Relaxed structures: R-3m MgB9N(01-15) on I-42d CuInS2(103)

1 cell of MgB9N(01-15) on 1 of CuInS2(103), with [2-1-10] along [010]; the film is strained by +0.4% and −3.8% in the plane and +1.0% along its normal. The learned potential PET-MAD placed the film on the substrate, for up to three pairs of terminations. DFT then relaxed up to 6 Å on each side of the interface, with the rest of the substrate held and the rest of the film rigid, and the same atoms of each slab alone.

The interface (108 B, 16 Cu, 16 In, 12 Mg, 12 N and 32 S atoms), relaxed in r2SCAN+rVV10:
196
Lattice="5.4971 0 0 -2.7485 9.9401 0 0 0 56" pbc="T T F"
S 1.48 9.697 6.71
Cu 2.813 1.105 7.495
S 1.555 6.146 7.483
Cu 0.409 8.055 7.83
In 0.388 4.387 8.512
S 1.416 2.138 8.711
In 5.398 0.118 8.807
S -1.375 8.059 9.213
Cu 2.554 6.288 9.519
S 3.955 4.421 10.051
Cu 2.846 2.458 10.516
S 4.157 0.634 10.936
In -0.02 8.569 11.218
S 1.538 6.65 11.586
In 0 4.74 12.001
S 1.374 2.693 12.296
Cu 0 0.91 12.769
S -1.534 8.935 13.152
Cu 2.748 7.02 13.536
S -1.374 5.238 14.009
In 2.748 3.19 14.304
S 4.282 1.275 14.687
In 0 9.3 15.071
S 1.374 7.253 15.366
Cu 0 5.47 15.839
S 1.215 3.555 16.222
Cu 0 1.64 16.606
S -1.374 9.798 17.079
In 2.748 7.75 17.373
S -1.215 5.835 17.757
In 2.748 3.92 18.141
S 4.123 1.873 18.436
Cu 2.748 0.09 18.909
S 1.215 8.115 19.292
Cu 0 6.2 19.676
S 1.374 4.418 20.149
In 0 2.37 20.443
S 1.534 0.455 20.827
In 2.749 8.48 21.211
S -1.374 6.433 21.506
Cu 2.748 4.65 21.978
S 3.963 2.735 22.362
Cu 2.748 0.82 22.746
S 1.374 8.978 23.219
In 0 6.93 23.513
S 1.534 5.015 23.897
In 0 3.1 24.281
S 1.374 1.053 24.576
Cu 2.748 9.21 25.048
S -1.476 7.345 25.485
Cu 2.845 5.407 25.719
S 4.118 3.586 26.291
In 2.715 1.531 26.594
S 1.509 9.549 26.973
S 1.495 5.595 27.515
In 0.051 7.596 27.471
Cu -0.058 3.726 28.147
S 1.168 1.812 28.492
Cu 2.627 9.893 28.91
S -1.53 8.167 29.526
In 2.713 5.827 29.714
In 3.141 2.945 29.791
S -0.189 4.908 30.129
S 3.997 0.683 30.611
Mg 1.475 0.417 31.091
B -1.275 8.011 31.434
B 0.637 5.79 31.747
B 0.008 4.039 31.822
B 2.341 5.75 31.872
B 1.45 3.078 31.973
B 2.853 4.091 31.972
B -0.389 6.918 32.332
B 3.369 6.898 32.393
B 4.21 0.917 32.481
N 4.193 3.779 32.564
N 1.467 1.77 32.651
B 1.417 4.66 32.761
B -2.148 8.562 32.818
B -0.386 8.57 32.809
B 4.211 2.475 33.284
B 0.167 1.442 33.353
B 2.762 1.439 33.368
B 0.591 9.722 33.462
B 2.348 9.718 33.45
B -1.247 7.442 33.784
Mg 1.488 7.168 33.877
Mg -1.243 5.091 34.198
B 1.438 4.614 34.472
B -0.41 2.281 34.816
B 3.337 2.281 34.817
B 0.171 0.621 34.921
B 2.765 0.619 34.929
B 1.469 9.529 35
B 0.599 3.442 35.425
B 2.329 3.45 35.408
B -1.269 7.395 35.5
N 1.466 0.323 35.637
N 1.472 8.213 35.702
B 4.215 1.158 35.84
B 0.605 5.093 35.922
B 2.333 5.095 35.901
B -1.278 8.944 36.348
B 0.175 7.92 36.421
B 2.767 7.919 36.419
B -0.399 6.251 36.524
B 3.344 6.251 36.522
B 1.472 3.928 36.861
Mg 4.218 3.516 37.117
Mg 1.473 1.542 37.3
B 4.218 1.13 37.55
B -2.157 8.748 37.892
B -0.401 8.747 37.894
B 0.174 7.08 37.997
B 2.765 7.079 37.995
B -1.279 6.054 38.065
B 0.602 9.914 38.496
B 2.338 9.915 38.495
B 1.472 3.889 38.581
N 1.47 6.768 38.712
N -1.278 4.74 38.788
B -1.278 7.621 38.919
B -0.406 1.593 39.002
B 3.35 1.595 39.004
B 1.47 5.454 39.432
B 0.018 4.429 39.503
B 2.924 4.43 39.505
B 0.595 2.761 39.607
B 2.349 2.761 39.608
B 4.22 0.438 39.946
Mg 1.47 0.026 40.201
Mg 1.473 7.992 40.385
B -1.28 7.58 40.635
B 0.591 5.257 40.976
B 2.347 5.257 40.978
B 1.47 2.564 41.149
B 0.017 3.589 41.08
B 2.923 3.589 41.081
B -0.411 6.425 41.579
B 3.351 6.424 41.58
B 4.22 0.399 41.665
N 4.219 3.278 41.796
N 1.47 1.25 41.872
B 1.471 4.131 42.004
B -2.147 8.045 42.088
B -0.406 8.043 42.086
B 4.219 1.963 42.517
B 0.175 0.94 42.589
B 2.767 0.939 42.587
B 0.595 9.211 42.691
B 2.349 9.211 42.692
B -1.277 6.888 43.03
Mg 1.47 6.476 43.285
Mg 4.221 4.502 43.469
B 1.469 4.09 43.719
B -0.401 1.767 44.062
B 3.34 1.767 44.06
B 0.174 0.099 44.165
B 2.765 0.099 44.164
B 1.47 9.014 44.234
B 0.6 2.931 44.63
B 2.336 2.933 44.637
B -1.286 6.852 44.745
N -1.279 9.74 44.874
N 1.474 7.698 44.951
B 4.225 0.658 45.103
B 0.594 4.566 45.129
B 2.33 4.571 45.144
B 0.171 7.39 45.646
B -1.286 8.42 45.578
B 2.767 7.397 45.676
B -0.411 5.712 45.752
B 3.331 5.723 45.771
B 1.457 3.392 46.024
Mg 4.223 2.936 46.471
B 4.233 0.62 46.85
Mg 1.451 0.846 46.768
B -0.4 8.243 47.13
B 0.172 6.558 47.203
B -2.15 8.243 47.166
B -1.286 5.554 47.336
B 2.781 6.591 47.27
B 1.445 3.321 47.674
B 0.595 9.424 47.696
B 2.342 9.397 47.754
N 1.47 6.201 47.885
N 4.201 4.273 48.105
B -1.248 7.096 48.119
B 3.338 1.078 48.354
B 5.071 1.057 48.398
B 1.456 4.883 48.501
B 0.048 3.886 48.616
B 2.858 3.884 48.611
B 0.608 2.276 48.78
B 2.299 2.277 48.758
B 1.433 9.771 49.132
Mg 0.823 7.612 49.314

The strained slab of R-3m MgB9N(01-15) alone (108 B, 12 Mg and 12 N atoms), relaxed in r2SCAN+rVV10:
132
Lattice="5.4971 0 0 -2.7485 9.9401 0 0 0 32" pbc="T T F"
Mg 0.601 0.431 6.919
B 2.255 5.758 7.349
B -1.276 8.153 7.276
B 0.613 5.71 7.383
B 0.052 4.153 7.527
B 2.96 4.329 7.743
B 1.315 3.124 7.877
B -0.384 6.909 7.923
B 3.312 6.916 7.882
N 4.202 3.768 8.119
B 4.239 0.922 8.155
N 1.49 1.791 8.339
B 1.498 4.677 8.556
B -2.172 8.556 8.631
B -0.351 8.556 8.579
B 4.209 2.486 8.928
B 2.791 1.443 9.025
B 0.168 1.47 9.069
B 0.609 9.739 9.178
B 2.356 9.742 9.195
B -1.283 7.326 9.399
Mg 1.468 7.14 9.53
Mg -1.222 5.032 9.907
B 1.493 4.669 10.219
B -0.401 2.336 10.507
B 3.342 2.323 10.493
B 0.189 0.666 10.645
B 2.777 0.657 10.625
B 1.478 9.561 10.724
B 0.609 3.49 11.127
B 2.341 3.474 11.13
B -1.27 7.403 11.189
N 1.484 0.355 11.348
N 1.48 8.238 11.408
B 4.226 1.207 11.537
B 0.623 5.122 11.65
B 2.349 5.111 11.65
B 0.184 7.944 12.129
B 2.775 7.942 12.127
B -1.27 8.967 12.056
B -0.391 6.274 12.232
B 3.352 6.274 12.231
B 1.48 3.951 12.57
Mg 4.227 3.539 12.825
Mg 1.481 1.565 13.009
B 4.226 1.153 13.259
B -2.149 8.771 13.6
B -0.393 8.77 13.602
B 0.183 7.102 13.705
B 2.774 7.102 13.704
B -1.27 6.077 13.774
B 0.611 9.937 14.205
B 2.346 9.938 14.204
B 1.48 3.912 14.289
N 1.478 6.791 14.42
N -1.27 4.763 14.496
B -1.269 7.644 14.628
B -0.398 1.616 14.71
B 3.359 1.618 14.712
B 1.478 5.476 15.141
B 0.026 4.452 15.212
B 2.932 4.453 15.213
B 0.604 2.784 15.315
B 2.357 2.784 15.316
B 4.229 0.461 15.654
Mg 1.478 0.049 15.91
Mg 1.481 8.015 16.093
B -1.271 7.603 16.343
B 0.6 5.28 16.684
B 2.356 5.28 16.686
B 0.025 3.612 16.788
B 2.931 3.612 16.789
B 1.478 2.587 16.858
B -0.402 6.448 17.288
B 3.359 6.447 17.289
B 4.229 0.422 17.373
N 4.227 3.301 17.504
N 1.479 1.273 17.581
B 1.479 4.154 17.712
B -2.138 8.068 17.796
B -0.398 8.066 17.795
B 4.227 1.986 18.225
B 0.184 0.963 18.297
B 2.775 0.962 18.296
B 0.604 9.234 18.399
B 2.357 9.234 18.401
B -1.269 6.911 18.738
Mg 1.478 6.499 18.994
Mg 4.23 4.525 19.177
B 1.477 4.113 19.427
B -0.393 1.79 19.77
B 3.348 1.79 19.768
B 0.183 0.122 19.873
B 2.774 0.122 19.872
B 1.478 9.037 19.942
B 0.608 2.954 20.338
B 2.344 2.956 20.346
B -1.278 6.875 20.453
N -1.271 9.763 20.582
N 1.482 7.721 20.659
B 4.234 0.681 20.812
B 0.602 4.589 20.837
B 2.338 4.594 20.853
B -1.278 8.443 21.287
B 0.18 7.413 21.354
B 2.776 7.42 21.384
B -0.403 5.735 21.46
B 3.34 5.746 21.48
B 1.465 3.415 21.733
Mg 4.231 2.959 22.179
Mg 1.459 0.869 22.476
B 4.241 0.643 22.558
B -0.391 8.266 22.839
B 0.18 6.581 22.911
B -2.142 8.266 22.875
B -1.278 5.577 23.044
B 2.789 6.614 22.979
B 1.454 3.343 23.382
B 0.604 9.447 23.404
B 2.35 9.42 23.463
N 1.478 6.224 23.593
N 4.21 4.296 23.813
B -1.239 7.119 23.828
B 3.347 1.101 24.063
B 5.079 1.08 24.107
B 1.464 4.906 24.209
B 0.056 3.909 24.324
B 2.866 3.907 24.319
B 0.616 2.299 24.489
B 2.307 2.3 24.466
B 1.441 9.794 24.841
Mg 0.832 7.635 25.022

The interface (108 B, 16 Cu, 16 In, 12 Mg, 12 N and 32 S atoms), relaxed in r2SCAN+rVV10:
196
Lattice="5.4971 0 0 -2.7485 9.9401 0 0 0 56" pbc="T T F"
S 1.48 9.697 6.666
S 1.555 6.146 7.44
Cu 2.813 1.105 7.451
Cu 0.409 8.055 7.787
In 0.388 4.387 8.468
S 1.416 2.138 8.668
In 5.398 0.118 8.764
S -1.375 8.059 9.17
Cu 2.554 6.288 9.476
S 3.955 4.421 10.008
Cu 2.846 2.458 10.472
S 4.157 0.634 10.892
In -0.02 8.569 11.175
S 1.538 6.65 11.542
In 0 4.74 11.958
S 1.374 2.693 12.253
Cu 0 0.91 12.725
S -1.534 8.935 13.109
Cu 2.748 7.02 13.493
S -1.374 5.238 13.966
In 2.748 3.19 14.26
S 4.282 1.275 14.644
In 0 9.3 15.028
S 1.374 7.253 15.322
Cu 0 5.47 15.795
S 1.215 3.555 16.179
Cu 0 1.64 16.563
S -1.374 9.798 17.036
In 2.748 7.75 17.33
S -1.215 5.835 17.714
In 2.748 3.92 18.098
S 4.123 1.873 18.392
Cu 2.748 0.09 18.865
S 1.215 8.115 19.249
Cu 0 6.2 19.633
S 1.374 4.418 20.106
In 0 2.37 20.4
S 1.534 0.455 20.784
In 2.749 8.48 21.168
S -1.374 6.433 21.462
Cu 2.748 4.65 21.935
S 3.963 2.735 22.319
Cu 2.748 0.82 22.703
S 1.374 8.978 23.175
In 0 6.93 23.47
S 1.534 5.015 23.854
In 0 3.1 24.238
S 1.374 1.053 24.532
Cu 2.748 9.21 25.005
S -1.489 7.339 25.421
Cu 2.8 5.428 25.683
S 4.111 3.627 26.239
In 2.812 1.512 26.496
S 1.541 9.523 26.977
In 0.013 7.593 27.437
S 1.589 5.652 27.578
Cu 0.287 3.813 27.733
S 1.092 1.765 28.242
Cu 2.706 9.862 28.939
S -1.6 8.074 29.617
In 2.995 5.423 29.683
In 2.555 2.527 30.068
S -0.102 4.678 30.13
S 4.037 0.563 30.652
Mg 1.437 8.079 31.308
B -1.338 8.011 31.497
B 0.557 5.691 31.702
B 2.272 5.693 31.83
B -0.053 3.933 31.89
B 2.805 4.029 32.032
B 1.369 2.991 32.132
B -0.47 6.811 32.354
B 3.308 6.811 32.441
B 4.172 0.827 32.53
N 4.131 3.691 32.613
N 1.417 1.742 32.816
B 1.373 4.623 32.811
B -2.177 8.486 32.91
B -0.454 8.482 32.894
B 4.157 2.376 33.345
B 0.127 1.339 33.413
B 2.704 1.339 33.425
B 0.545 9.627 33.533
B 2.299 9.629 33.53
B -1.297 7.3 33.844
Mg 1.451 6.899 34.137
Mg -1.292 4.938 34.297
B 1.389 4.521 34.536
B -0.463 2.186 34.883
B 3.289 2.182 34.884
B 0.12 0.528 34.998
B 2.717 0.522 35.001
B 1.418 9.437 35.071
B 0.549 3.347 35.488
B 2.279 3.352 35.472
B -1.316 7.287 35.569
N 1.418 0.224 35.71
N 1.423 8.124 35.787
B 4.166 1.064 35.914
B 0.557 4.992 36.001
B 2.285 4.992 35.978
B -1.327 8.844 36.422
B 0.127 7.821 36.495
B 2.718 7.819 36.493
B -0.448 6.152 36.598
B 3.295 6.151 36.597
B 1.423 3.829 36.936
Mg 4.17 3.416 37.191
Mg 1.424 1.442 37.375
B 4.169 1.03 37.625
B -2.206 8.648 37.966
B -0.45 8.648 37.968
B -1.327 5.955 38.139
B 0.126 6.98 38.071
B 2.717 6.98 38.07
B 0.554 9.814 38.571
B 2.289 9.815 38.569
B 1.423 3.789 38.655
N 1.421 6.668 38.786
N 4.17 4.64 38.862
B -1.326 7.521 38.994
B 3.302 1.495 39.078
B 5.043 1.493 39.076
B 1.421 5.354 39.507
B -0.03 4.329 39.578
B 2.875 4.331 39.579
B 0.547 2.661 39.681
B 2.3 2.662 39.682
B 4.171 0.338 40.02
Mg -1.327 9.866 40.276
Mg 1.424 7.892 40.459
B -1.328 7.48 40.709
B 0.543 5.158 41.05
B 2.299 5.158 41.052
B 1.421 2.465 41.224
B -0.032 3.49 41.154
B 2.874 3.49 41.155
B 4.172 0.299 41.739
B -0.459 6.325 41.654
B 3.302 6.324 41.655
N 1.422 1.15 41.946
N 4.17 3.178 41.87
B 1.422 4.031 42.078
B -2.195 7.945 42.162
B -0.455 7.943 42.16
B 4.17 1.864 42.591
B 0.127 0.841 42.663
B 2.718 0.839 42.662
B 0.547 9.111 42.765
B 2.3 9.112 42.767
B -1.326 6.788 43.104
Mg 1.421 6.376 43.36
Mg 4.173 4.402 43.543
B 1.42 3.99 43.793
B -0.45 1.667 44.136
B 3.291 1.668 44.134
B 0.126 0 44.239
B 2.717 -0.001 44.238
B 1.421 8.915 44.308
B 0.55 2.839 44.716
B 2.292 2.838 44.715
B -1.326 6.745 44.836
N -1.327 9.63 44.935
N 1.422 7.597 45.03
B 4.17 0.561 45.165
B 0.553 4.476 45.229
B 2.294 4.473 45.227
B -1.329 8.314 45.647
B 0.126 7.29 45.745
B 2.718 7.287 45.742
B -0.448 5.625 45.879
B 3.294 5.625 45.876
B 1.423 3.306 46.116
Mg 4.183 2.913 46.524
Mg 1.431 0.956 46.6
B 4.169 0.562 46.9
B -2.213 8.159 47.207
B -0.445 8.161 47.207
B 0.118 6.51 47.372
B 2.722 6.507 47.368
B -1.327 5.491 47.476
B 0.566 9.328 47.747
B 2.271 9.322 47.747
B 1.425 3.206 47.77
N 1.421 6.045 47.938
N 4.171 4.189 48.236
B -1.328 7.066 48.202
B 3.307 1 48.395
B 5.032 0.999 48.385
B 1.422 4.778 48.548
B 0.011 3.748 48.712
B 2.833 3.748 48.712
B 0.589 2.158 48.895
B 2.251 2.159 48.903
B 1.421 9.686 49.153
Mg -1.334 9.512 49.365

The strained slab of R-3m MgB9N(01-15) alone (108 B, 12 Mg and 12 N atoms), relaxed in r2SCAN+rVV10:
132
Lattice="5.4971 0 0 -2.7485 9.9401 0 0 0 32" pbc="T T F"
Mg 1.329 8.381 7.015
B 2.278 5.716 7.281
B -1.206 8.13 7.277
B 0.613 5.68 7.372
B 0.027 4.14 7.573
B 2.949 4.264 7.65
B 1.342 3.072 7.922
B 3.312 6.885 7.869
B -0.411 6.817 8.008
N 4.196 3.694 8.094
B 4.167 0.775 8.152
N 1.441 1.789 8.416
B 1.516 4.635 8.524
B -2.169 8.492 8.608
B -0.448 8.472 8.724
B 4.176 2.384 8.886
B 0.129 1.347 8.996
B 2.735 1.358 9.022
B 0.556 9.646 9.226
B 2.317 9.646 9.191
B -1.337 7.213 9.444
Mg 1.48 6.936 9.71
Mg -1.287 4.885 9.919
B 1.463 4.556 10.207
B -0.435 2.231 10.473
B 3.314 2.232 10.487
B 0.15 0.575 10.634
B 2.735 0.577 10.65
B 1.448 9.477 10.737
B 0.572 3.385 11.112
B 2.31 3.38 11.133
B -1.328 7.291 11.207
N 1.438 0.258 11.355
N 1.433 8.153 11.43
B 4.193 1.122 11.539
B 0.573 5.016 11.644
B 2.303 5.013 11.656
B 0.138 7.844 12.138
B 2.729 7.843 12.137
B -1.316 8.867 12.066
B -0.437 6.175 12.242
B 3.306 6.175 12.24
B 1.434 3.852 12.579
Mg 4.181 3.44 12.835
Mg 1.435 1.466 13.018
B 4.18 1.054 13.268
B -2.195 8.671 13.61
B -0.439 8.671 13.611
B 0.137 7.003 13.714
B 2.728 7.003 13.713
B -1.317 5.978 13.783
B 0.565 9.837 14.214
B 2.3 9.839 14.213
B 1.434 3.812 14.298
N 1.432 6.692 14.429
N 4.181 4.663 14.506
B -1.315 7.545 14.637
B 3.312 1.518 14.721
B 5.053 1.516 14.72
B -0.02 4.353 15.221
B 2.886 4.354 15.223
B 1.432 5.377 15.15
B 0.558 2.684 15.324
B 2.311 2.685 15.326
B 4.182 0.362 15.663
Mg -1.316 9.89 15.919
Mg 1.435 7.916 16.102
B -1.317 7.504 16.352
B 0.553 5.181 16.694
B 2.309 5.181 16.695
B -0.021 3.513 16.797
B 2.885 3.513 16.799
B 1.432 2.488 16.867
B -0.448 6.348 17.297
B 3.313 6.347 17.298
B 4.182 0.322 17.383
N 4.181 3.201 17.514
N 1.433 1.173 17.59
B 1.433 4.055 17.721
B -2.185 7.968 17.805
B -0.444 7.966 17.804
B 4.181 1.887 18.234
B 0.137 0.864 18.307
B 2.729 0.862 18.305
B 0.558 9.134 18.409
B 2.311 9.135 18.41
B -1.315 6.812 18.747
Mg 1.432 6.399 19.003
Mg 4.184 4.426 19.186
B 1.431 4.014 19.437
B -0.439 1.691 19.78
B 3.302 1.691 19.778
B 0.137 0.023 19.883
B 2.728 0.023 19.882
B 1.432 8.938 19.951
B 0.561 2.862 20.36
B 2.302 2.861 20.359
B -1.315 6.768 20.479
N -1.316 9.653 20.579
N 1.432 7.62 20.674
B 4.181 0.584 20.809
B 0.564 4.499 20.873
B 2.305 4.497 20.871
B -1.318 8.337 21.29
B 0.137 7.314 21.388
B 2.729 7.31 21.386
B -0.437 5.649 21.522
B 3.305 5.648 21.52
B 1.434 3.329 21.759
Mg 1.441 0.979 22.243
Mg 4.194 2.936 22.167
B 4.18 0.585 22.543
B -2.202 8.182 22.851
B -0.434 8.184 22.851
B 0.129 6.534 23.015
B 2.733 6.53 23.012
B -1.316 5.514 23.119
B 1.435 3.23 23.414
B 2.282 9.345 23.391
B 0.576 9.351 23.39
N 1.432 6.068 23.581
B -1.317 7.09 23.845
N 4.182 4.212 23.879
B 3.318 1.024 24.038
B 5.043 1.023 24.029
B 1.433 4.801 24.192
B 0.022 3.771 24.356
B 2.844 3.771 24.355
B 0.599 2.181 24.539
B 2.262 2.182 24.547
B 1.432 9.709 24.796
Mg -1.323 9.536 25.009

The interface (108 B, 16 Cu, 16 In, 12 Mg, 12 N and 32 S atoms), relaxed in r2SCAN+rVV10:
196
Lattice="5.4971 0 0 -2.7485 9.9401 0 0 0 56" pbc="T T F"
S 1.615 1.602 6.61
S -1.238 7.577 7.424
In -2.329 9.812 7.56
S 4.051 3.594 8.312
In 3.095 5.795 8.54
Cu 2.523 1.773 8.636
S 1.226 9.82 9.114
Cu -0.121 7.92 9.406
S 1.232 6.123 10.066
In -0.005 3.933 10.267
S 1.545 2.067 10.704
In -0.043 0.182 11.076
S -1.378 8.098 11.353
Cu 2.752 6.288 11.803
S 3.963 4.375 12.224
Cu 2.748 2.46 12.607
S 4.123 0.678 13.08
In 0 8.57 13.375
S 1.534 6.655 13.759
In 0 4.74 14.142
S 1.374 2.693 14.437
Cu 0 0.91 14.91
S -1.534 8.935 15.294
Cu 2.748 7.02 15.677
S -1.374 5.238 16.15
In 2.748 3.19 16.445
S 4.282 1.275 16.829
In 0 9.3 17.212
S 1.374 7.253 17.507
Cu 0 5.47 17.98
S 1.215 3.555 18.363
Cu 0 1.64 18.747
S -1.374 9.798 19.22
In 2.748 7.75 19.515
S -1.215 5.835 19.898
In 2.748 3.92 20.282
S 4.123 1.873 20.577
Cu 2.748 0.09 21.05
S 1.215 8.115 21.433
Cu 0 6.2 21.817
S 1.374 4.418 22.29
In 0 2.37 22.585
S 1.534 0.455 22.968
In 2.749 8.48 23.352
S -1.374 6.433 23.647
Cu 2.748 4.65 24.12
S 3.963 2.735 24.503
Cu 2.748 0.82 24.887
S 1.374 8.978 25.36
In 0.001 6.929 25.695
S 1.551 5.018 26.079
In -0.011 3.127 26.433
S 1.367 1.066 26.655
Cu 2.927 9.104 27.009
S -1.531 7.2 27.642
Cu 2.628 5.385 28.101
S 4.091 3.601 28.478
In 2.852 1.439 28.612
S 1.473 9.362 28.738
In -0.406 7.915 29.766
S 1.303 5.774 29.934
S 1.157 1.846 30.384
Cu -0.35 3.681 30.517
Cu 2.139 9.031 30.817
Mg 2.74 4.127 31.327
B 1.966 6.423 31.596
B -1.495 8.809 31.77
B 0.262 8.875 31.927
B 0.637 0.514 31.974
B 3.557 0.549 32.039
B 2.179 1.614 32.087
B 2.996 7.62 32.367
B -0.63 3.742 32.549
B 1.227 7.673 32.502
N 4.872 0.901 32.669
N 2.144 2.871 32.85
B 2.052 0.016 32.862
B 2.955 6.004 32.956
B 1.22 6.063 33.069
B -0.604 2.205 33.417
B 0.829 3.232 33.484
B 3.438 3.197 33.535
B 0.227 4.879 33.608
B 3.982 4.861 33.593
B 2.165 7.225 33.901
Mg -0.671 7.404 33.991
Mg 2.141 9.567 34.408
B 2.095 0.039 34.593
B 0.262 2.376 34.955
B 4.017 2.364 34.967
B 0.823 4.037 35.064
B 3.424 4.029 35.079
B -0.633 5.061 35.146
B 3 1.197 35.536
B 1.271 1.22 35.559
B 2.154 7.229 35.629
N 2.123 4.339 35.779
N -0.614 6.386 35.842
B -0.622 3.495 35.985
B 0.243 9.502 36.04
B -1.477 9.51 36.058
B 2.135 5.663 36.483
B 0.684 6.687 36.554
B 3.589 6.686 36.555
B 1.261 8.356 36.657
B 3.015 8.355 36.658
B 2.137 0.738 36.996
Mg 4.884 1.15 37.252
Mg 2.138 3.124 37.435
B -0.614 3.536 37.685
B 1.257 5.859 38.026
B 3.013 5.859 38.028
B -1.909 7.527 38.131
B 0.682 7.527 38.13
B 2.135 8.552 38.2
B 0.255 4.691 38.63
B 4.016 4.693 38.631
B 2.137 0.778 38.715
N -0.613 7.838 38.846
N 2.136 9.867 38.922
B 0.26 3.074 39.136
B 4.016 3.072 39.138
B 2.136 6.985 39.054
B 0.684 0.237 39.638
B 3.589 0.236 39.639
B -0.613 9.153 39.567
B 1.261 1.906 39.741
B 3.015 1.905 39.743
B -0.612 4.228 40.08
Mg 2.135 4.641 40.336
Mg -0.61 6.614 40.519
B 2.134 7.026 40.769
B -1.492 9.349 41.11
B 0.264 9.349 41.112
B 0.682 1.077 41.214
B 3.588 1.077 41.215
B 2.135 2.102 41.284
B 1.268 8.183 41.715
B 3.003 8.182 41.714
B -0.611 4.268 41.799
N 4.884 1.389 41.93
N 2.136 3.417 42.007
B 2.136 0.535 42.138
B 1.267 6.562 42.222
B 3.008 6.564 42.221
B -0.613 2.703 42.651
B 0.841 3.726 42.724
B 3.432 3.728 42.722
B -1.488 5.396 42.825
B 0.266 5.395 42.827
B 2.137 7.718 43.164
Mg -0.613 8.131 43.42
Mg 4.887 0.164 43.603
B 2.134 0.576 43.853
B 0.264 2.899 44.197
B 4.005 2.899 44.195
B 0.84 4.567 44.3
B 3.431 4.567 44.298
B -0.613 5.592 44.368
B 1.266 1.736 44.764
B 3.002 1.733 44.772
B 2.128 7.754 44.879
N 2.135 4.867 45.008
N -0.609 6.908 45.085
B -0.606 4.008 45.238
B 1.259 0.101 45.263
B 2.995 0.096 45.279
B 2.128 6.186 45.713
B -1.912 7.216 45.78
B 0.684 7.21 45.81
B 1.248 8.884 45.906
B 3.003 8.895 45.886
B 2.122 1.275 46.159
Mg 4.889 1.73 46.605
Mg 2.116 3.82 46.902
B -0.599 4.046 46.984
B 1.264 6.363 47.301
B 3.014 6.364 47.265
B -1.911 8.048 47.338
B 0.698 8.015 47.405
B 2.128 9.052 47.471
B 2.111 1.346 47.809
B 4.009 5.183 47.831
B 0.259 5.21 47.889
N -0.614 8.405 48.019
N 4.867 0.394 48.239
B 2.166 7.511 48.254
B 0.239 3.609 48.533
B 4.004 3.588 48.489
B -0.627 9.723 48.635
B 3.523 0.782 48.745
B 0.713 0.78 48.75
B 1.273 2.39 48.915
B 2.964 2.389 48.892
B -0.65 4.835 49.267
Mg -1.26 6.995 49.448
